Relaxed structures: amorphous Si50B39Mg11 oxide

A learned potential made each cell by melting and quenching, and DFT then relaxed it at 0 K.

A cell of the glass, with its volume free (B14Mg4O61Si18), relaxed in r2SCAN+rVV10:
97
Lattice="11.2457 0 0 0 11.2457 0 0 0 11.2457" pbc="T T T"
B 4.128 7.351 0.018
O 9.779 4.498 0.123
O 3.592 6.104 0.123
O 5.451 7.552 0.249
O 3.118 3.54 0.33
O 7.709 6.85 0.358
Mg 9.461 10.619 0.44
O 0.242 10.314 0.54
B 2.885 2.23 0.61
O 6.074 1.795 0.749
Si 6.426 3.343 0.687
O 0.566 5.571 0.728
B 9.162 3.628 0.963
Si 3.818 4.807 1.082
O 7.852 3.776 1.304
O 5.342 4.373 1.356
O 0.805 8.075 1.422
O 8.737 9.093 1.438
O 9.87 2.566 1.457
Si 8.385 7.526 1.663
Si 0.107 6.65 1.832
O 2.626 1.778 1.876
Si 0.731 9.636 1.907
O 9.78 6.753 1.983
O 9.125 0.424 2.107
B 9.39 1.705 2.423
O 3.134 5.192 2.494
O 2.189 10.004 2.524
O 1.054 3.661 2.918
O 7.398 7.301 2.912
Si 1.83 2.271 3.19
O 10.975 9.913 3.19
Mg 8.932 10.054 3.164
O 0.789 6.266 3.255
Si 1.801 5.031 3.392
O 0.722 1.152 3.535
O 9.267 2.182 3.719
B 2.629 10.093 3.843
B 7.096 8.191 3.936
O 3.934 9.955 4.096
Si 0.305 11.037 4.284
O 5.785 8.097 4.373
O 7.944 9.11 4.395
O 2.846 2.528 4.451
O 1.684 10.387 4.844
O 2.283 4.821 4.926
O 10.203 0.1 5.126
Si 9.184 1.426 5.133
B 3.001 3.675 5.214
Si 4.914 9.183 5.152
O 7.677 0.88 5.344
O 5.806 10.287 5.914
O 3.949 8.394 6.141
O 9.697 2.383 6.312
O 3.855 3.717 6.257
Si 6.602 0.318 6.413
O 5.473 1.432 6.806
O 10.542 7.879 7.285
O 3.974 6.156 7.53
O 1.888 7.704 7.473
Si 3.491 7.704 7.5
B 10.228 2.29 7.576
Si 3.812 4.568 7.645
O 7.815 8.146 7.566
O 7.373 0.072 7.82
O 0.14 2.946 7.836
O 0.342 5.571 7.895
B 4.898 1.445 8.023
Si 9.35 8.63 8.03
Si 0.515 7.175 8.141
O 9.681 10.212 8.166
O 3.655 0.961 8.299
O 2.463 4.103 8.402
O 9.593 1.533 8.531
O 5.097 4.046 8.455
Si 0.861 4.203 8.563
Si 8.724 0.17 8.708
O 4.14 8.571 8.71
B 7.689 7.727 8.898
O 5.662 1.874 9.159
B 5.759 3.276 9.333
O 6.63 7.158 9.504
O 8.889 8.086 9.537
O 2.442 10.16 9.592
Si 3.336 0.266 9.747
O 0.433 7.583 9.663
B 3.727 9.304 9.818
O 0.51 4.131 10.127
O 4.646 10.562 10.173
O 8.249 0.015 10.25
O 6.48 3.793 10.335
Mg 6.309 0.484 10.636
Mg 1.282 8.892 10.653
O 2.857 1.326 10.824
B 6.607 7.143 10.891
O 3.328 8.441 10.939
B 11.108 4.731 11.148

A cell of the glass, with its volume free (B14Mg4O61Si18), relaxed in r2SCAN+rVV10:
97
Lattice="11.0824 0 0 0 11.0824 0 0 0 11.0824" pbc="T T T"
Si 0.677 7.215 0.233
O 8.896 2.528 0.393
O 1.455 5.857 0.461
Si 3.402 2.505 0.696
O 5.161 10.815 0.694
O 3.859 7.906 1.457
O 3.749 3.811 1.62
O 0.238 8.006 1.604
B 4.471 0.03 1.855
O 3.513 1.259 1.879
Si 8.585 2.023 1.87
O 7.23 1.11 1.971
O 7.927 5.586 1.95
B 7.671 6.929 2.041
O 8.665 7.838 2.088
O 6.373 7.348 2.203
O 3.395 10.176 2.182
O 9.854 1.207 2.384
B 3.728 8.912 2.357
O 1.081 11.059 2.462
Si 4.846 7.206 2.579
Si 10.137 8.221 2.666
O 8.303 3.216 2.932
Si 2.287 0.887 3.031
Si 3.394 4.488 3.042
O 5.361 0.106 3.054
B 6.663 0.563 3.071
O 1.648 2.381 3.069
O 4.228 5.869 3.12
O 9.974 9.768 3.085
Si 10.706 0.102 3.154
Si 8.281 4.759 3.3
O 1.816 4.643 3.491
O 4.361 8.504 3.589
B 1.228 3.432 3.837
O 9.696 5.214 3.917
O 10.441 7.449 4.066
O 7.341 0.505 4.269
O 4.056 3.688 4.295
O 2.912 0.488 4.447
O 7.14 5.188 4.373
O 10.944 0.569 4.683
B 10.065 6.296 4.681
Mg 4.452 10.312 4.667
O 0.367 3.226 4.87
O 6.515 9.698 5.438
B 7.252 10.892 5.446
Si 10.964 1.863 5.674
Si 6.748 5.74 5.839
O 6.518 7.359 5.752
Si 4.125 4.049 5.869
O 10.027 6.249 6.043
O 9.432 2.08 6.139
O 5.428 4.928 6.263
B 6.244 8.586 6.288
Mg 2.721 0.964 6.39
O 4.113 2.541 6.476
O 2.841 4.829 6.479
O 7.809 0.314 6.572
O 4.119 10.651 6.581
B 8.444 1.526 6.885
O 0.904 1.561 6.869
O 7.92 5.476 6.915
B 9.261 5.775 7.072
O 5.613 8.749 7.475
B 4.231 2.198 7.862
Si 4.463 9.863 7.944
O 8.057 2.203 7.983
Si 2.476 5.16 8.047
O 2.023 6.716 8.208
O 5.47 2.431 8.332
O 9.818 5.654 8.296
O 3.151 1.607 8.362
O 3.114 9.116 8.429
O 1.437 4.15 8.698
Mg 1.271 2.17 8.811
O 3.913 4.995 8.866
Si 6.89 2.404 9.07
O 5.001 10.747 9.18
Si 2.637 7.813 9.253
B 4.512 5.907 9.698
O 10.676 2.196 9.843
O 7.158 3.82 9.763
Si 9.531 5.734 9.887
O 3.984 7.147 9.887
O 6.869 1.156 10.109
B 6.903 5.117 10.082
O 7.955 5.987 10.169
Si 5.375 0.607 10.443
O 5.667 5.607 10.36
O 1.56 8.238 10.378
O 10.342 6.961 10.518
B 9.877 2.922 10.573
Mg 1.064 4.25 10.643
O 10.097 4.365 10.59
O 4.581 2 10.808
O 2.025 2.632 11.038

A cell of the glass, with its volume free (B14Mg4O61Si18), relaxed in r2SCAN+rVV10:
97
Lattice="10.9339 0 0 0 10.9339 0 0 0 10.9339" pbc="T T T"
B 6.809 5.335 0.019
B 4.924 9.096 0.035
O 0.342 2.109 0.128
O 2.397 6.413 0.23
O 5.538 4.92 0.264
Mg 4.8 3.11 0.358
B 10.902 3.386 0.417
O 10.049 6.403 0.422
O 5.583 10.173 0.54
B 5.734 0.608 0.571
O 2.494 10.369 0.65
O 10.858 9.55 0.761
O 4.62 8.071 0.916
Si 9.278 9.673 1.027
Mg 4.013 5.911 1.087
O 7.492 5.962 1.053
O 4.925 1.376 1.31
Si 8.858 6.693 1.484
O 8.637 8.279 1.529
O 10.791 3.832 1.697
O 3.432 3.945 1.706
Mg 3.469 0.159 2.108
O 8.93 10.753 2.176
B 2.931 2.92 2.274
B 4.343 8.305 2.292
O 9.08 2.401 2.458
O 2.515 1.833 2.735
B 9.944 3.42 2.694
O 9.323 6.193 2.937
O 4.367 6.978 2.876
O 4.064 9.402 2.915
Si 8.862 1.001 3.24
B 10.083 5.495 3.813
O 9.982 4.121 3.865
O 7.426 1.024 3.99
O 10.066 0.891 4.315
O 4.578 4.885 4.344
Si 4.18 6.454 4.406
O 10.933 6.141 4.649
O 2.618 6.595 4.776
O 9.852 8.848 4.787
O 5.207 0.061 5.092
Si 6.773 0.371 5.314
O 3.415 2.795 5.334
O 5.115 7.111 5.542
Si 4.51 3.922 5.636
Si 1.23 6.515 5.575
O 7.695 7.335 5.576
O 7.529 9.931 5.633
Si 8.522 8.693 5.747
O 2.993 0.208 5.779
Si 10.709 1.008 5.771
O 1.019 2.029 5.816
O 5.944 3.28 5.882
B 4.26 10.676 6.029
Si 2.564 1.71 6.173
Si 10.77 9.028 6.169
O 1.01 7.948 6.288
O 0.373 10.528 6.29
Si 6.412 6.994 6.523
O 6.904 1.297 6.632
O 1.373 5.371 6.747
O 9.555 1.492 6.802
B 6.615 2.599 6.874
O 4.008 4.803 6.927
O 9.45 8.762 7.129
O 6.732 5.611 7.247
O 4.528 10.025 7.199
O 2.896 1.882 7.741
Si 2.695 5.237 7.742
O 6.244 8.099 7.674
O 9.204 4.615 7.836
O 6.98 3.189 8.036
B 9.647 1.589 8.149
Si 7.671 4.677 8.217
Mg 0.071 4.247 8.272
Si 5.522 9.39 8.303
O 2.871 6.611 8.547
O 2.149 3.964 8.614
O 10.828 2.137 8.696
O 6.677 10.427 8.727
B 3.01 2.785 8.775
O 8.719 1.185 9.024
O 0.46 6.246 9.389
O 4.714 8.913 9.631
O 0.69 0.165 9.728
Si 7.657 0.231 9.761
O 3.79 2.663 9.793
O 7.469 5.144 9.768
Si 1.89 7.055 9.82
O 1.544 8.628 9.793
B 0.34 1.444 9.858
O 10.687 4.295 10.341
B 10.68 5.701 10.428
O 8.514 10.096 10.6
O 6.762 1.179 10.76
Si 1.239 9.91 10.771

A cell of the glass, with its volume free (B14Mg4O61Si18), relaxed in r2SCAN+rVV10:
97
Lattice="11.0096 0 0 0 11.0096 0 0 0 11.0096" pbc="T T T"
Mg 4.763 8.213 0.167
O 0.364 8.845 0.33
O 6.347 9.173 0.382
Si 7.623 10.066 0.409
O 2.993 8.607 0.514
O 2.06 4.273 0.743
O 4.459 3.311 0.843
B 0.704 4.36 0.83
B 10.099 9.014 0.762
B 8.201 5.911 1.156
Si 1.723 9.151 1.235
O 1.76 10.796 1.515
O 7.871 7.14 1.668
O 0.164 5.165 1.8
O 8.022 10.824 1.849
O 8.057 4.756 1.894
O 5.237 7.336 1.968
O 9.891 9.039 2.139
Si 4.496 3.802 2.393
O 4.053 5.356 2.357
O 1.253 2.284 2.546
Si 1.152 0.671 2.719
Si 9.321 10.436 2.715
O 10.554 0.474 2.751
B 4.426 6.567 2.804
Si 6.721 7.507 2.764
O 1.55 8.531 2.756
O 5.962 3.614 3.027
B 2.033 3.245 3.135
B 0.671 5.35 3.074
O 3.377 3.016 3.241
Si 7.199 4.638 3.269
O 1.492 4.402 3.627
O 6.789 8.794 3.63
O 6.655 6.115 3.666
O 0.344 6.459 3.795
O 4.088 6.993 4.036
O 1.91 0.302 4.122
Si 0.894 7.946 4.11
O 8.935 10.339 4.297
O 3.99 9.635 4.539
O 8.04 4.151 4.56
O 10.731 8.851 4.75
Mg 6.954 10.259 4.797
O 4.353 1.154 4.938
Si 3.226 11.007 5.004
Si 3.668 8.128 5.084
B 10.037 9.961 5.138
O 2.073 7.954 5.252
O 6.846 1.094 5.699
Si 7.959 4.844 6.022
Si 5.405 1.709 6.07
O 5.322 3.323 6.133
O 8.909 6.139 6.099
O 10.244 10.7 6.213
O 6.483 5.317 6.531
O 4.498 7.913 6.466
O 7.543 9.802 6.605
O 2.824 10.794 6.57
B 5.362 4.55 6.729
Mg 8.474 0.549 6.861
O 8.476 3.707 7.058
O 0.242 6.746 7.116
Si 9.687 6.751 7.38
B 7.792 8.745 7.369
O 4.816 1.204 7.519
O 4.348 5.033 7.496
O 9.12 8.293 7.579
Si 3.73 0.061 7.904
B 1.267 7.35 7.877
Si 5.151 8.324 7.892
Mg 10.728 9.757 7.911
O 6.756 8.073 7.973
O 2.257 6.424 8.229
O 1.215 8.62 8.215
B 8.156 3.312 8.319
O 4.608 9.774 8.341
O 7.996 1.954 8.444
O 9.448 10.996 8.607
O 9.4 5.894 8.703
Si 3.709 5.964 8.659
O 2.674 0.475 9.056
O 4.625 7.29 9.059
O 8.031 4.106 9.421
Si 8.679 0.951 9.595
B 2.172 1.591 9.657
B 8.685 5.297 9.684
O 2.971 2.688 9.769
O 3.797 5.148 10.044
O 0.869 1.588 10.08
O 7.453 0.302 10.382
O 9.607 1.821 10.583
B 10.851 2.368 10.552
Si 3.318 3.839 10.832
O 8.642 5.898 10.885
O 10.911 3.669 10.982
O 9.045 9.317 10.955

A cell of the glass, with its volume free (B14Mg4O61Si18), relaxed in r2SCAN+rVV10:
97
Lattice="10.9216 0 0 0 10.9216 0 0 0 10.9216" pbc="T T T"
Si 6.206 8.937 0.025
Si 1.876 5.657 0.169
O 8.031 5.859 0.383
O 3.253 6.438 0.392
O 3.236 9.112 0.434
Si 7.317 0.595 0.539
O 6.145 1.63 0.534
Mg 5.299 3.252 0.455
O 2.067 4.112 0.565
Si 8.336 7.408 0.622
O 9.934 7.672 0.607
O 8.532 3.416 0.729
O 5.404 7.767 0.785
O 6.672 10.097 1.014
O 2.999 2.058 1.065
Si 3.835 7.74 1.104
O 0.786 6.249 1.171
B 2.474 3.249 1.542
O 8.487 0.983 1.626
B 10.738 7.109 1.566
O 4.967 4.413 1.902
Si 8.574 2.528 2.069
O 7.802 7.827 2.074
O 3.558 7.734 2.678
O 9.976 2.8 2.851
O 2.379 3.536 2.861
O 10.579 7.328 2.905
O 7.361 2.988 3.044
B 4.906 4.502 3.201
O 9.572 5.014 3.624
Si 7.417 8.168 3.602
B 10.267 3.846 3.663
B 6.33 2.512 3.791
O 5.911 7.661 3.887
O 7.431 9.75 3.866
O 4.325 5.55 3.959
Si 4.39 7.193 3.971
O 5.337 3.478 4.125
Si 9.887 6.54 4.149
O 6.217 1.249 4.238
O 1.955 1.512 4.433
Si 1.951 3.105 4.361
O 0.407 3.701 4.543
O 8.495 7.296 4.483
Si 7.125 0.043 4.92
B 1.515 0.428 5.131
O 8.602 0.756 5.144
O 3.557 7.829 5.21
O 2.442 10.337 5.2
O 10.899 6.344 5.404
O 2.67 3.864 5.585
O 0.283 0.406 5.708
Mg 4.588 4.484 5.811
Si 2.558 8.905 5.911
O 1.098 8.355 6.138
Si 9.675 0.106 6.164
O 5.718 6 6.176
O 9.397 9.427 6.201
O 6.424 10.431 6.228
Mg 0.794 4.622 6.307
B 0.461 7.159 6.57
O 1.523 6.225 7.184
Si 6.35 6.849 7.342
O 7.761 7.604 7.255
Si 9.157 8.394 7.44
O 3.362 9.197 7.364
O 10.36 7.34 7.517
O 9.374 0.7 7.648
O 10.626 3.811 7.564
Mg 5.147 10.486 7.587
O 4.722 1.429 7.834
O 5.317 8.073 7.793
B 3.967 8.042 7.898
O 5.251 3.798 8.015
B 2.071 6.38 8.424
B 4.703 2.544 8.485
O 3.268 7.072 8.535
O 6.412 5.851 8.646
B 10.011 3.673 8.705
B 6.062 4.58 8.837
O 9.234 9.296 8.787
Si 9.313 10.874 9.098
O 9.036 4.556 9.216
O 1.524 5.767 9.512
O 10.181 2.585 9.568
B 0.208 1.638 9.687
O 1.526 2.011 9.692
O 10.74 0.328 9.828
O 4.072 2.729 9.76
O 5.106 9.648 9.898
O 8.029 0.365 9.994
O 6.576 4.019 10.016
O 3.28 0.178 10.115
Si 2.925 1.709 10.377
O 7.527 8.218 10.381
Si 8.121 4.471 10.527
B 3.86 9.955 10.49

A cell of the glass, with its volume free (B14Mg4O61Si18), relaxed in r2SCAN+rVV10:
97
Lattice="11.1381 0 0 0 11.1381 0 0 0 11.1381" pbc="T T T"
Si 5.568 1.752 0.094
B 2.803 7.61 0.095
O 10.508 2.811 0.527
O 4.107 7.51 0.499
O 1.735 7.077 0.793
O 8.62 8.001 0.896
O 5.083 2.634 1.337
O 6.365 7.035 1.809
Si 4.767 7.211 1.969
B 1.516 7.657 2.006
Si 10.85 2.489 2.065
Si 7.92 7.245 2.142
O 7.355 3.612 2.259
O 2.178 8.809 2.306
O 10.575 0.901 2.414
O 1.246 2.796 2.427
O 8.694 5.831 2.35
O 4.12 5.842 2.503
Si 5.943 2.957 2.72
O 9.888 3.455 2.98
Si 8.568 4.375 3.039
O 0.746 7.025 2.974
O 4.418 8.331 3.049
B 2.272 3.024 3.296
O 8.323 0.15 3.409
O 6.177 1.554 3.432
O 8.172 8.203 3.406
B 3.083 8.78 3.42
O 10.179 9.494 3.561
Si 9.913 11.107 3.555
O 5.185 3.907 3.746
O 2.524 4.313 3.697
O 3.074 2.013 3.757
Si 3.989 5.003 3.879
B 9.387 8.454 3.993
O 3.25 10.002 4.119
Si 6.993 0.443 4.246
B 1.271 7.136 4.233
O 6.052 10.274 4.316
O 2.462 7.763 4.463
O 8.177 4.569 4.591
O 10.424 0.478 5.008
O 9.714 7.63 5.036
Si 4.569 10.241 4.979
O 4.178 5.751 5.29
O 0.653 6.547 5.318
Si 3.203 1.69 5.376
B 10.416 6.54 5.447
O 1.779 0.982 5.631
O 4.357 0.555 5.661
O 7.414 0.936 5.725
B 8.761 4.644 5.825
Si 0.509 0.146 6.001
O 0.806 9.67 6.032
O 9.83 5.474 6.064
O 4.74 8.995 6.112
Mg 3.312 7.287 6.178
O 3.42 2.946 6.281
O 8.307 3.819 6.799
Mg 4.289 4.485 6.817
B 1.088 9.068 7.208
Si 7.376 0.603 7.302
O 6.847 7.98 7.377
Si 5.705 9.12 7.448
O 0.177 0.536 7.523
O 2.426 8.746 7.507
O 6.256 10.608 7.593
O 2.832 5.722 7.675
O 8.775 11.135 7.82
Si 7.194 3.553 7.943
O 5.821 4.293 7.871
O 7.05 1.946 8.124
O 0.146 8.719 8.109
O 7.906 6.102 8.316
B 1.987 5.043 8.36
B 7.599 7.44 8.376
Si 10.129 0.436 8.599
O 4.722 8.739 8.68
Si 3.183 9.161 8.945
O 1.216 4.342 9.049
O 10.047 1.835 9.344
B 10.792 9.072 9.339
O 2.971 10.708 9.258
O 8.034 4.01 9.382
B 8.321 5.358 9.398
O 8.027 8.179 9.446
O 10.483 10.358 9.646
B 3.114 0.783 9.946
Mg 0.604 2.706 10.045
O 2.505 8.229 10.055
O 2.169 1.642 10.156
O 10.531 8.059 10.217
O 4.481 0.998 10.398
O 8.947 5.92 10.461
Mg 8.796 2.53 10.644
Si 9.055 7.559 10.573
O 7.091 1.666 11.002
